Relaxed structures from a DFT study of interstitial H near the interface of Al2O3 on GaN(0001)

They can include metastable forms and reference structures, such as a clean host or a free molecule. Learned potentials proposed many of the starting structures, and made any amorphous part.

A periodic cell (Al52Ga75H5N75O79, charge -1), relaxed in r2SCAN:
286
Lattice="11.4785 0 0 -0.4415 11.47 0 -0.3313 -0.3754 23.6772" pbc="T T T"
N 7.876 5.498 0.042
N 0.798 10.091 0.004
N 0.349 1.719 0.149
N 8.75 2.452 0.118
N 2.538 4.005 0.082
N 10.961 4.798 0.135
N 6.946 8.55 0.123
N 6.554 0.171 0.243
N 4.757 6.261 0.167
N 1.709 7.046 0.21
N 3.902 9.366 0.193
N 10.051 7.84 0.261
N 9.163 10.889 0.257
Ga 5.171 1.477 0.688
Ga 2.167 2.194 0.707
Ga 7.371 3.738 0.69
Ga 10.483 3.018 0.778
Ga 4.324 4.466 0.759
Ga 1.237 5.245 0.808
Ga 9.589 6.029 0.829
Ga 6.564 6.75 0.775
Ga 3.489 7.57 0.823
Ga 0.363 8.345 0.791
Ga 5.669 9.827 0.835
Ga 2.532 10.622 0.768
Ga 10.977 11.363 0.755
Ga 8.324 0.72 0.88
Ga 8.674 9.082 0.856
N 11.421 -0.003 2.658
N 5.194 1.435 2.673
N 2.136 2.211 2.672
N 10.506 3.003 2.725
N 7.412 3.729 2.684
N 4.321 4.485 2.717
N 1.245 5.248 2.746
N 6.53 6.772 2.731
N 0.425 8.271 2.689
N 8.637 9.072 2.741
N 2.499 10.612 2.725
N 8.323 0.668 2.801
N 9.628 6.064 2.772
N 3.461 7.555 2.756
N 5.624 9.858 2.767
Ga 3.428 0.915 3.344
Ga 0.365 1.725 3.342
Ga 5.654 3.209 3.337
Ga 6.535 0.178 3.371
Ga 8.742 2.467 3.375
Ga 2.564 3.972 3.364
Ga 10.941 4.782 3.389
Ga 7.868 5.512 3.364
Ga 4.775 6.266 3.362
Ga 1.695 7.032 3.38
Ga 10.093 7.931 3.421
Ga 6.932 8.563 3.394
Ga 3.842 9.366 3.374
Ga 0.673 10.081 3.429
Ga 9.275 10.801 3.43
H 10.513 9.61 4.04
N 6.516 0.185 5.327
N 3.434 0.941 5.309
N 0.353 1.687 5.313
N 8.741 2.478 5.337
N 5.648 3.225 5.301
N 2.546 3.981 5.327
N 10.95 4.739 5.349
N 7.849 5.512 5.321
N 4.765 6.288 5.319
N 1.669 7.042 5.339
N 6.976 8.586 5.347
N 3.882 9.354 5.331
N 10.059 7.764 5.395
N 0.838 10.117 5.402
N 9.156 10.913 5.405
Ga 5.189 1.449 5.949
Ga 4.32 4.498 5.929
Ga 3.434 7.568 5.949
Ga 8.278 0.695 5.98
Ga 2.106 2.194 5.971
Ga 10.516 2.954 5.976
Ga 7.409 3.74 5.954
Ga 1.228 5.262 5.984
Ga 9.612 6.003 5.981
Ga 6.54 6.798 5.95
Ga 0.345 8.328 5.988
Ga 8.762 9.094 5.976
Ga 5.647 9.868 5.958
Ga 2.573 10.634 5.991
Ga -0.525 11.371 5.992
N 8.286 0.677 7.941
N 5.178 1.452 7.904
N 2.1 2.197 7.94
N 10.523 2.946 7.947
N 7.415 3.739 7.912
N 4.318 4.509 7.878
N 9.609 6.007 7.939
N 6.546 6.813 7.902
N 3.431 7.572 7.906
N 8.769 9.088 7.938
N 5.639 9.881 7.914
N 2.551 10.631 7.947
N -0.069 -0.097 7.961
N 1.221 5.257 7.965
N 0.354 8.308 7.954
Ga 8.74 2.454 8.549
Ga 5.638 3.232 8.509
Ga 2.574 3.976 8.539
Ga 4.772 6.3 8.487
Ga 6.984 8.616 8.517
Ga 3.873 9.36 8.545
Ga 6.51 0.203 8.565
Ga 3.429 0.933 8.59
Ga 0.352 1.664 8.628
Ga 10.91 4.741 8.583
Ga 7.844 5.525 8.563
Ga 1.681 7.054 8.575
Ga 10.07 7.782 8.582
Ga 0.799 10.082 8.608
Ga 9.195 10.881 8.574
N 5.633 3.252 10.441
N 4.783 6.32 10.414
N 6.484 0.251 10.519
N 3.402 0.926 10.549
N 8.743 2.455 10.492
N 2.604 3.974 10.506
N 7.815 5.532 10.53
N 10.074 7.75 10.545
N 6.991 8.665 10.454
N 3.859 9.372 10.49
N 9.219 10.886 10.53
N 0.348 1.634 10.631
N 10.881 4.74 10.564
N 1.702 7.026 10.567
N 0.807 10.017 10.581
Ga 1.229 5.214 11.005
Ga 10.48 2.926 11.145
Ga 7.394 3.719 11.054
Ga 4.378 4.558 11.069
Ga 6.513 6.869 11.07
Ga 3.492 7.585 11.089
Ga 8.778 9.108 11.088
Ga 5.636 9.921 11.067
Ga 8.283 0.668 11.179
Ga 5.144 1.523 11.182
Ga 2.124 2.212 11.2
Ga 0.343 8.236 11.25
Ga 2.542 10.61 11.206
Ga 9.539 6.018 11.273
Ga -0.508 11.268 11.293
H 8.317 0.616 12.714
O 1.111 5.027 12.841
O 6.583 7.381 12.838
O 7.317 3.371 12.882
O 4.772 4.784 12.916
O 3.879 7.507 12.895
O 9.075 8.963 12.923
O 5.339 9.993 12.886
O 4.775 1.953 12.959
O 1.84 2.452 13.041
O 10.402 3.002 13.088
O 9.036 6.131 13.139
O -0.247 10.705 13.093
O 2.561 10.835 13.096
O 0.227 7.854 13.167
Al 5.607 3.321 13.748
Al 8.142 7.672 13.66
Al 0.52 3.585 13.791
Al 5.296 8.378 13.808
Al 8.733 2.904 13.884
Al 4.024 6.066 13.922
Al 0.839 6.378 13.937
Al 4.169 10.887 13.944
Al 10.57 9.2 14.066
Al 1.133 11.142 14.298
Al 2.863 2.402 14.51
O 8.653 1.334 14.752
O -0.286 5.236 14.832
O 2.424 6.202 14.768
Al 9.342 5.739 14.917
O 6.967 8.62 14.854
O 5.535 0.47 15.011
O 4.123 3.611 14.999
O 4.25 9.415 14.979
O 5.083 6.854 15.063
O 9.652 7.628 15.105
O 0.417 0.791 15.156
O 3.047 0.752 15.222
O 6.647 2.98 15.232
O 8.977 4.018 15.184
O 0.715 9.635 15.234
O 9.443 10.246 15.214
Al 10.146 0.502 15.36
O 1.374 3.145 15.355
Al 7.023 1.176 15.591
O 7.527 5.941 15.651
Al 7.962 9.64 15.942
Al 6.502 7.318 16.126
Al 7.463 4.222 16.292
Al 4.498 0.844 16.502
Al 2.415 6.493 16.516
Al 0.634 1.97 16.623
Al -0.164 5.063 16.636
O 7.254 11.094 16.555
Al 4.348 3.968 16.729
Al 4.067 9.158 16.669
O 10.331 1.433 16.836
O 2.579 8.22 16.846
O 0.743 6.49 16.919
Al 0.976 9.119 16.893
O 9.725 5.829 16.954
Al 9.624 7.615 17.025
O 7.97 8.271 17.082
O 6.149 1.44 17.207
O 3.82 2.374 17.287
O 5.327 8.052 17.347
O 5.927 4.525 17.375
O 3.233 5.218 17.413
O 10.768 8.911 17.437
O -0.015 3.544 17.496
O 3.978 10.757 17.456
O 8.511 3.82 17.769
Al 9.576 2.464 18.018
Al 7.153 0.371 18.078
O 1.505 1.381 18.1
O 1.56 9.866 18.472
O 8.5 1.198 18.748
Al 9.062 5.362 18.695
Al 3.324 2.328 18.984
O 9.697 7.227 18.997
Al 5.069 7.676 19.063
Al 10.266 9.305 19.127
Al 1.533 -0.014 19.206
Al 5.901 4.639 19.209
O 5.907 10.8 19.247
O 2.139 3.675 19.337
O 8.672 10.129 19.326
O -0.631 11.021 19.318
Al 0.315 3.475 19.384
O 10.721 4.968 19.414
Al 2.934 5.318 19.377
O 4.652 6.009 19.415
O 3.748 8.818 19.402
Al 4.092 10.658 19.361
O 10.573 2.2 19.499
O 1.687 6.642 19.459
O 3.402 0.61 19.591
Al 1.95 8.449 19.644
Al 9.862 0.508 19.674
O 4.817 3.272 19.676
O 7.544 5.205 19.706
Al -0.187 6.666 19.805
O 6.5 8.093 19.925
Al 7.112 9.686 19.855
O 0.124 8.498 20.063
O 1.588 -0.272 21.128
O 6.741 2.093 21.341
O 0.541 3.639 21.307
O 3.053 5.129 21.298
O 3.978 10.62 21.32
O 9.317 0.632 21.399
O 3.406 2.286 21.547
O 5.811 4.775 21.529
O 10.779 6.313 21.537
O 2.046 8.658 21.457
Al 5.249 2.94 21.575
O 8.974 3.856 21.582
O 7.238 9.758 21.62
Al 3.168 0.456 21.693
Al 7.611 5.13 21.667
O 8.017 6.921 21.712
O 4.816 7.642 21.722
O 10.019 9.264 21.695
Al 0.481 9.598 21.756
Al 8.353 2.132 21.912
Al 2.238 3.644 21.879
Al 10.613 4.523 21.941
Al 6.623 8.068 21.88
Al 4.48 5.896 21.989
Al 3.662 9.007 22.024
Al 9.627 7.527 22.122
Al 8.76 10.479 22.129
H 0.005 1.362 22.806
H 6.268 -0.232 22.9
H 1.403 6.671 22.867
N 3.1 0.506 23.657
N 5.271 2.862 23.652

A periodic cell (Al52Ga75H5N75O79, charge -1), relaxed in r2SCAN:
286
Lattice="11.4785 0 0 -0.4415 11.47 0 -0.3313 -0.3754 23.6772" pbc="T T T"
N 7.86 5.513 0.005
N 0.8 10.095 0.032
N 0.356 1.678 0.144
N 8.739 2.47 0.079
N 2.514 4.015 0.087
N 10.952 4.799 0.102
N 6.551 0.185 0.243
N 4.754 6.271 0.174
N 6.966 8.562 0.155
N 3.911 9.37 0.197
N 1.685 7.062 0.262
N 10.051 7.868 0.262
N 9.156 10.912 0.289
Ga 7.339 3.748 0.643
Ga 5.164 1.492 0.672
Ga 2.16 2.198 0.705
Ga 10.491 3.002 0.726
Ga 4.305 4.474 0.756
Ga 1.204 5.244 0.831
Ga 9.577 6.032 0.776
Ga 6.568 6.751 0.796
Ga 3.483 7.574 0.832
Ga 0.345 8.365 0.834
Ga 5.678 9.839 0.841
Ga 2.549 10.633 0.75
Ga 10.972 11.346 0.799
Ga 8.31 0.769 0.88
Ga 8.689 9.102 0.89
N 10.569 2.92 2.636
N 7.312 3.724 2.589
N 5.182 1.437 2.66
N 2.132 2.199 2.671
N 4.28 4.499 2.715
N 9.626 6.107 2.687
N 6.555 6.772 2.75
N 2.547 10.624 2.712
N 10.964 11.365 2.739
N 8.301 0.752 2.802
N 1.183 5.258 2.765
N 3.438 7.562 2.765
N 0.368 8.343 2.767
N 8.721 9.126 2.811
N 5.658 9.864 2.774
Ga 3.441 0.937 3.345
Ga 0.369 1.691 3.341
Ga 5.62 3.22 3.315
Ga 6.531 0.207 3.371
Ga 8.758 2.62 3.403
Ga 2.52 3.988 3.363
Ga 10.823 4.72 3.41
Ga 7.916 5.43 3.387
Ga 4.781 6.273 3.361
Ga 1.662 7.03 3.396
Ga 10.062 7.835 3.378
Ga 6.965 8.559 3.409
Ga 3.876 9.359 3.374
Ga 0.803 10.114 3.405
Ga 9.172 10.922 3.403
H 9.154 4.222 4.022
N 6.51 0.18 5.325
N 3.424 0.94 5.308
N 0.346 1.696 5.313
N 5.649 3.228 5.288
N 2.547 3.985 5.327
N 4.75 6.297 5.32
N 1.664 7.049 5.349
N 10.061 7.805 5.338
N 3.863 9.36 5.329
N 8.727 2.416 5.397
N 10.978 4.759 5.392
N 7.813 5.551 5.366
N 6.961 8.598 5.357
N 0.784 10.108 5.352
N 9.185 10.873 5.356
Ga 5.19 1.456 5.947
Ga 4.322 4.5 5.923
Ga 11.387 -0.078 5.989
Ga 8.281 0.658 5.986
Ga 2.099 2.205 5.97
Ga 10.497 2.967 5.981
Ga 7.42 3.74 5.955
Ga 1.238 5.266 6
Ga 9.605 6.014 5.966
Ga 6.514 6.812 5.968
Ga 3.426 7.571 5.951
Ga 0.339 8.32 5.986
Ga 8.746 9.086 5.973
Ga 5.629 9.875 5.96
Ga 2.543 10.633 5.975
N 8.285 0.655 7.946
N 5.173 1.455 7.901
N 2.094 2.201 7.939
N 7.41 3.74 7.919
N 4.314 4.513 7.876
N 9.605 6.023 7.929
N 6.529 6.825 7.92
N 3.421 7.578 7.907
N 0.343 8.314 7.946
N 8.762 9.089 7.932
N 5.625 9.886 7.915
N 2.53 10.631 7.929
N -0.078 -0.094 7.953
N 10.518 2.95 7.956
N 1.224 5.264 7.982
Ga 8.733 2.448 8.54
Ga 5.633 3.237 8.509
Ga 2.573 3.979 8.544
Ga 4.76 6.303 8.494
Ga 6.973 8.624 8.522
Ga 3.86 9.365 8.542
Ga 6.503 0.204 8.567
Ga 3.421 0.935 8.581
Ga 0.346 1.67 8.628
Ga 10.904 4.749 8.576
Ga 7.837 5.532 8.556
Ga 1.674 7.06 8.58
Ga 10.062 7.787 8.587
Ga 0.786 10.085 8.61
Ga 9.193 10.876 8.584
N 5.625 3.257 10.442
N 4.773 6.325 10.421
N 6.477 0.257 10.52
N 3.395 0.928 10.542
N 8.735 2.454 10.488
N 2.598 3.977 10.511
N 7.809 5.538 10.527
N 10.066 7.757 10.547
N 6.984 8.674 10.458
N 3.85 9.379 10.486
N 9.215 10.888 10.534
N 0.342 1.636 10.631
N 10.872 4.747 10.561
N 1.693 7.034 10.57
N 0.798 10.022 10.579
Ga 7.389 3.723 11.049
Ga 1.221 5.218 11.002
Ga 10.471 2.931 11.14
Ga 4.372 4.562 11.074
Ga 6.506 6.874 11.069
Ga 3.484 7.592 11.092
Ga 8.77 9.113 11.095
Ga 5.627 9.928 11.068
Ga 8.276 0.672 11.18
Ga 5.136 1.528 11.18
Ga 2.118 2.215 11.199
Ga 2.534 10.615 11.205
Ga 9.531 6.022 11.273
Ga 0.335 8.242 11.253
Ga -0.514 11.273 11.297
H 8.309 0.612 12.715
O 1.105 5.031 12.839
O 6.575 7.389 12.838
O 7.311 3.373 12.879
O 4.769 4.791 12.92
O 3.873 7.517 12.897
O 9.068 8.968 12.927
O 5.329 10.004 12.885
O 4.765 1.958 12.959
O 1.834 2.453 13.04
O 10.396 3.007 13.086
O 9.029 6.138 13.139
O -0.252 10.708 13.095
O 2.553 10.841 13.093
O 0.221 7.859 13.168
Al 5.602 3.325 13.748
Al 8.133 7.677 13.661
Al 0.516 3.588 13.788
Al 5.289 8.39 13.809
Al 8.728 2.912 13.884
Al 4.022 6.075 13.922
Al 0.835 6.382 13.935
Al 4.159 10.901 13.946
Al 10.565 9.203 14.07
Al 1.129 11.144 14.3
Al 2.862 2.404 14.507
O 8.651 1.341 14.752
O -0.291 5.243 14.831
O 2.421 6.208 14.765
Al 9.338 5.745 14.917
O 6.961 8.629 14.855
O 5.534 0.479 15.011
O 4.12 3.612 15
O 4.245 9.428 14.979
O 5.077 6.866 15.066
O 9.649 7.635 15.105
O 0.416 0.794 15.162
O 3.048 0.751 15.217
O 6.646 2.987 15.232
O 8.972 4.026 15.184
O 0.712 9.637 15.234
O 9.439 10.253 15.217
Al 10.144 0.509 15.361
O 1.37 3.149 15.353
Al 7.022 1.184 15.592
O 7.522 5.95 15.652
Al 7.957 9.648 15.943
Al 6.497 7.327 16.128
Al 7.457 4.23 16.294
Al 4.498 0.852 16.503
Al 2.415 6.502 16.513
Al 0.63 1.98 16.624
Al -0.166 5.075 16.634
O 7.25 11.101 16.558
Al 4.343 3.973 16.731
Al 4.066 9.168 16.669
O 10.329 1.443 16.835
O 2.581 8.227 16.846
O 0.741 6.503 16.913
Al 0.975 9.118 16.893
O 9.723 5.838 16.955
Al 9.62 7.624 17.024
O 7.967 8.278 17.081
O 6.147 1.449 17.209
O 3.813 2.377 17.284
O 5.921 4.533 17.376
O 3.23 5.227 17.41
O 5.327 8.066 17.351
O 10.766 8.919 17.435
O -0.021 3.556 17.495
O 3.978 10.765 17.46
O 8.506 3.829 17.771
Al 9.571 2.473 18.017
Al 7.148 0.379 18.08
O 1.504 1.395 18.105
O 1.556 9.869 18.473
O 8.497 1.205 18.748
Al 9.057 5.373 18.693
Al 3.301 2.335 18.978
O 9.696 7.24 18.996
Al 5.07 7.692 19.067
Al 10.264 9.316 19.122
Al 1.529 -0.009 19.205
Al 5.888 4.656 19.212
O 2.128 3.693 19.324
O 8.67 10.136 19.331
O 5.905 10.812 19.256
O -0.634 11.032 19.307
Al 0.31 3.485 19.381
O 10.712 4.978 19.422
Al 2.928 5.33 19.378
O 4.642 6.027 19.413
O 3.744 8.828 19.414
Al 4.09 10.667 19.365
O 10.568 2.208 19.497
O 1.68 6.655 19.46
O 3.393 0.613 19.592
Al 9.859 0.514 19.672
O 4.795 3.289 19.667
O 7.534 5.232 19.694
Al 1.944 8.46 19.653
Al -0.192 6.68 19.806
O 6.493 8.113 19.938
Al 7.111 9.703 19.872
O 0.116 8.513 20.072
O 1.577 -0.268 21.132
O 6.725 2.107 21.313
O 0.536 3.648 21.295
O 3.047 5.14 21.303
O 3.973 10.631 21.323
O 9.311 0.641 21.396
O 3.376 2.295 21.53
O 5.803 4.79 21.506
O 10.778 6.333 21.539
O 2.041 8.666 21.47
Al 5.229 2.951 21.556
O 8.962 3.873 21.554
O 7.243 9.772 21.639
Al 3.159 0.467 21.684
Al 7.603 5.152 21.651
O 8.024 6.944 21.709
O 4.826 7.652 21.741
O 10.024 9.295 21.715
Al 0.476 9.607 21.77
Al 8.338 2.149 21.881
Al 2.224 3.656 21.884
Al 10.605 4.535 21.914
Al 6.631 8.082 21.901
Al 4.477 5.905 21.995
Al 3.664 9.014 22.025
Al 9.631 7.553 22.123
Al 8.76 10.502 22.154
H 0.036 1.252 22.802
H 6.268 -0.221 22.9
H 1.35 6.702 22.918
N 3.097 0.515 23.647
N 5.237 2.873 23.609

A periodic cell (Al52Ga75H5N75O79, net moment 1 μB), relaxed in r2SCAN:
286
Lattice="11.4785 0 0 -0.4415 11.47 0 -0.3313 -0.3754 23.6772" pbc="T T T"
N 7.866 5.503 0.025
N 0.797 10.094 0.023
N 8.748 2.462 0.095
N 2.533 4.012 0.07
N 10.954 4.793 0.107
N 4.757 6.277 0.143
N 6.969 8.561 0.138
N 6.547 0.177 0.216
N 0.338 1.693 0.171
N 1.689 7.074 0.23
N 3.912 9.372 0.176
N 10.049 7.84 0.281
N 9.16 10.895 0.273
Ga 5.166 1.486 0.653
Ga 2.163 2.188 0.665
Ga 7.365 3.742 0.657
Ga 4.335 4.478 0.702
Ga 2.549 10.63 0.73
Ga 8.306 0.739 0.838
Ga 10.48 3.016 0.754
Ga 1.222 5.26 0.767
Ga 9.579 6.012 0.79
Ga 6.563 6.759 0.755
Ga 3.487 7.581 0.797
Ga 0.345 8.366 0.821
Ga 5.676 9.835 0.814
Ga 10.97 11.342 0.784
Ga 8.689 9.091 0.875
N 5.191 1.445 2.648
N 2.123 2.203 2.647
N 10.513 2.981 2.712
N 7.407 3.733 2.661
N 4.352 4.506 2.675
N 1.239 5.274 2.721
N 9.618 6.023 2.743
N 6.539 6.796 2.718
N 3.441 7.569 2.738
N 2.544 10.627 2.697
N 10.959 11.382 2.729
N 8.294 0.7 2.767
N 0.357 8.337 2.758
N 8.728 9.098 2.798
N 5.654 9.862 2.751
Ga 2.602 3.991 3.192
Ga 3.441 0.935 3.328
Ga 0.359 1.698 3.345
Ga 5.659 3.21 3.308
Ga 7.844 5.504 3.348
Ga 4.774 6.293 3.332
Ga 6.515 0.189 3.358
Ga 8.736 2.489 3.361
Ga 10.945 4.761 3.372
Ga 1.678 7.057 3.38
Ga 10.061 7.812 3.383
Ga 6.962 8.577 3.395
Ga 3.875 9.364 3.359
Ga 0.799 10.119 3.393
Ga 9.182 10.891 3.389
H 1.467 3.71 4.911
N 6.522 0.183 5.309
N 3.439 0.914 5.295
N 0.356 1.7 5.318
N 8.74 2.474 5.321
N 5.62 3.219 5.277
N 2.405 3.942 5.273
N 10.954 4.758 5.341
N 7.838 5.514 5.303
N 4.736 6.283 5.292
N 1.661 7.075 5.334
N 10.058 7.809 5.336
N 6.96 8.585 5.339
N 3.873 9.352 5.313
N 0.782 10.118 5.34
N 9.181 10.882 5.339
Ga 4.371 4.518 5.931
Ga 6.527 6.798 5.946
Ga 11.378 -0.086 5.994
Ga 8.289 0.682 5.963
Ga 5.192 1.434 5.953
Ga 2.115 2.074 6.048
Ga 10.502 2.966 5.993
Ga 7.406 3.736 5.95
Ga 9.594 6.029 5.965
Ga 3.43 7.579 5.956
Ga 0.329 8.348 5.991
Ga 8.739 9.093 5.974
Ga 5.636 9.872 5.959
Ga 2.549 10.606 5.977
Ga 1.162 5.386 6.074
N 4.283 4.504 7.847
N -0.083 -0.094 7.95
N 8.287 0.67 7.915
N 5.167 1.447 7.897
N 10.511 2.954 7.949
N 7.399 3.739 7.899
N 9.596 6.021 7.916
N 6.525 6.81 7.889
N 3.416 7.575 7.902
N 0.338 8.317 7.944
N 8.756 9.09 7.923
N 5.626 9.883 7.905
N 2.528 10.626 7.926
N 2.091 2.187 7.967
N 1.204 5.275 7.996
Ga 8.726 2.45 8.548
Ga 5.624 3.227 8.508
Ga 4.755 6.304 8.492
Ga 6.97 8.616 8.517
Ga 3.861 9.364 8.548
Ga 6.509 0.201 8.562
Ga 3.428 0.917 8.611
Ga 2.553 3.975 8.558
Ga 10.88 4.749 8.604
Ga 7.83 5.529 8.561
Ga 1.671 7.079 8.608
Ga 10.056 7.789 8.592
Ga 0.782 10.087 8.623
Ga 9.185 10.878 8.583
Ga 0.329 1.664 8.652
N 5.621 3.257 10.431
N 4.771 6.319 10.41
N 6.982 8.665 10.448
N 6.48 0.252 10.509
N 8.732 2.453 10.485
N 2.593 3.975 10.51
N 7.807 5.535 10.522
N 10.063 7.753 10.546
N 3.848 9.375 10.487
N 9.21 10.887 10.529
N 3.396 0.923 10.556
N 0.337 1.635 10.641
N 10.866 4.745 10.57
N 1.691 7.034 10.579
N 0.795 10.021 10.586
Ga 1.216 5.218 11.014
Ga 7.385 3.722 11.053
Ga 4.369 4.559 11.078
Ga 6.503 6.87 11.072
Ga 3.485 7.589 11.098
Ga 8.766 9.11 11.096
Ga 5.628 9.924 11.066
Ga 8.273 0.669 11.184
Ga 5.142 1.524 11.182
Ga 2.116 2.211 11.214
Ga 10.465 2.928 11.155
Ga 2.532 10.608 11.22
Ga 9.525 6.023 11.285
Ga 0.329 8.242 11.267
Ga -0.519 11.27 11.308
H 8.3 0.615 12.717
O 1.104 5.033 12.844
O 6.577 7.388 12.836
O 7.312 3.375 12.878
O 4.774 4.79 12.915
O 3.877 7.509 12.898
O 9.068 8.968 12.927
O 5.334 9.997 12.881
O 4.78 1.956 12.952
O 1.831 2.46 13.051
O 10.39 3.007 13.092
O 9.022 6.136 13.143
O -0.254 10.711 13.102
O 2.555 10.84 13.103
O 0.218 7.861 13.175
Al 5.602 3.324 13.748
Al 8.134 7.678 13.665
Al 0.506 3.595 13.797
Al 5.292 8.382 13.81
Al 8.723 2.91 13.89
Al 4.022 6.066 13.926
Al 0.835 6.385 13.943
Al 4.167 10.892 13.941
Al 10.564 9.206 14.076
Al 1.129 11.15 14.308
Al 2.845 2.414 14.528
O 8.648 1.338 14.755
O -0.295 5.24 14.829
O 2.421 6.205 14.769
Al 9.335 5.743 14.918
O 6.962 8.624 14.857
O 5.529 0.476 15.009
O 4.114 3.622 14.995
O 4.248 9.421 14.977
O 5.08 6.858 15.067
O 9.648 7.631 15.107
O 0.412 0.797 15.169
O 3.037 0.761 15.227
O 6.644 2.986 15.23
O 8.973 4.022 15.19
O 0.713 9.641 15.238
O 9.438 10.251 15.222
Al 10.14 0.507 15.367
O 1.357 3.159 15.366
Al 7.017 1.18 15.59
O 7.526 5.947 15.656
Al 7.955 9.646 15.946
Al 6.498 7.322 16.13
Al 7.458 4.228 16.293
Al 4.493 0.85 16.497
Al 2.415 6.499 16.516
Al 0.622 1.978 16.631
Al -0.164 5.065 16.631
O 7.246 11.1 16.558
Al 4.345 3.976 16.725
Al 4.066 9.164 16.666
O 10.325 1.438 16.845
O 0.743 6.491 16.916
O 2.58 8.224 16.852
Al 0.977 9.12 16.892
O 9.726 5.833 16.963
Al 9.621 7.619 17.021
O 7.968 8.278 17.087
O 6.141 1.449 17.206
O 3.811 2.381 17.275
O 5.921 4.536 17.371
O 3.232 5.226 17.42
O 5.325 8.061 17.35
O 10.77 8.91 17.435
O -0.026 3.554 17.508
O 3.973 10.762 17.457
O 8.501 3.826 17.776
Al 9.562 2.468 18.024
Al 7.143 0.38 18.077
O 1.508 1.404 18.116
O 1.559 9.871 18.473
Al 9.059 5.369 18.694
O 8.491 1.2 18.756
Al 3.293 2.33 18.961
O 9.699 7.234 19.004
Al 5.073 7.686 19.065
Al 10.267 9.309 19.117
Al 1.528 -0.01 19.205
Al 5.892 4.647 19.199
O 5.904 10.804 19.247
O 2.13 3.687 19.343
O 8.678 10.133 19.343
O -0.632 11.027 19.305
Al 0.307 3.474 19.383
Al 2.926 5.329 19.368
O 4.647 6.022 19.429
O 3.747 8.822 19.418
Al 4.09 10.664 19.353
O 10.562 2.203 19.503
O 10.705 4.967 19.451
O 1.677 6.652 19.459
O 3.395 0.615 19.595
Al 1.945 8.456 19.644
Al 9.859 0.507 19.671
O 4.804 3.279 19.662
O 7.535 5.222 19.699
Al -0.191 6.676 19.809
O 6.505 8.101 19.929
Al 7.112 9.697 19.857
O 0.118 8.513 20.073
O 1.58 -0.271 21.13
O 6.736 2.088 21.322
O 0.536 3.627 21.306
O 3.043 5.143 21.294
O 3.982 10.631 21.314
O 9.324 0.634 21.404
O 3.404 2.294 21.543
Al 5.243 2.941 21.536
O 5.809 4.775 21.515
O 2.043 8.661 21.464
O 8.962 3.863 21.567
Al 7.605 5.139 21.639
O 10.79 6.328 21.551
O 7.24 9.768 21.627
Al 3.168 0.465 21.66
O 8.025 6.928 21.717
O 4.834 7.655 21.729
O 10.025 9.27 21.726
Al 0.477 9.599 21.753
Al 8.35 2.138 21.882
Al 2.235 3.649 21.853
Al 10.606 4.527 21.899
Al 6.636 8.078 21.878
Al 4.482 5.907 21.955
Al 3.669 9.014 22
Al 9.632 7.534 22.132
Al 8.765 10.485 22.133
H -0.023 1.294 22.826
H 6.254 -0.229 22.872
H 1.353 6.734 22.887
N 3.1 0.511 23.632
N 5.273 2.865 23.625
